Relaxed crystal structures

Bi3TeS2 (P-3m1), relaxed in r2SCAN+rVV10:
{"group": "P-3m1", "cell": {"a": 4.193, "c": 23.684}, "sites": [["Bi", "2c", 0, 0, 0.1115], ["Bi", "2d", "1/3", "2/3", 0.2606], ["Bi", "2d", "1/3", "2/3", 0.5372], ["Te", "2c", 0, 0, 0.3375], ["S", "2d", "1/3", "2/3", 0.0561], ["S", "2d", "1/3", "2/3", 0.8127]]}

BiTaS2 (P63/mmc), relaxed in r2SCAN+rVV10:
{"group": "P6_3/mmc", "cell": {"a": 3.366, "c": 17.491}, "sites": [["Bi", "2a", 0, 0, 0], ["Ta", "2c", "1/3", "2/3", 0.25], ["S", "4e", 0, 0, 0.1625]]}

AcTe3S (P4/nmm), relaxed in r2SCAN+rVV10:
{"group": "P4/nmm", "origin": 2, "cell": {"a": 4.288, "c": 16.993}, "sites": [["Te", "2c", 0.25, 0.25, 0.0169], ["Te", "4f", 0.75, 0.25, 0.2276], ["Ac", "2c", 0.25, 0.25, 0.3925], ["S", "2c", 0.25, 0.25, 0.5699]]}

AcTe3S (P21/m), relaxed in r2SCAN+rVV10:
{"group": "P2_1/m", "cell": {"a": 4.283, "b": 4.299, "c": 17.055, "beta": 89}, "sites": [["Te", "2e", 0.2793, 0.25, 0.0195], ["Te", "2e", 0.7686, 0.25, 0.2287], ["Te", "2e", 0.7316, 0.25, 0.771], ["Ac", "2e", 0.2574, 0.25, 0.393], ["S", "2e", 0.2452, 0.25, 0.5696]]}

Bi4Te2S (R-3m), relaxed in r2SCAN+rVV10:
{"group": "R-3m", "cell": {"a": 4.349, "c": 41.912}, "sites": [["S", "3a", 0, 0, 0], ["Bi", "6c", 0, 0, 0.1466], ["Bi", "6c", 0, 0, 0.2936], ["Te", "6c", 0, 0, 0.4145]]}

AcTe3S (P4/nmm), relaxed in LDA:
{"group": "P4/nmm", "origin": 2, "cell": {"a": 4.226, "c": 16.519}, "sites": [["Te", "2c", 0.25, 0.25, 0.0182], ["Te", "4f", 0.75, 0.25, 0.2255], ["Ac", "2c", 0.25, 0.25, 0.3922], ["S", "2c", 0.25, 0.25, 0.5717]]}
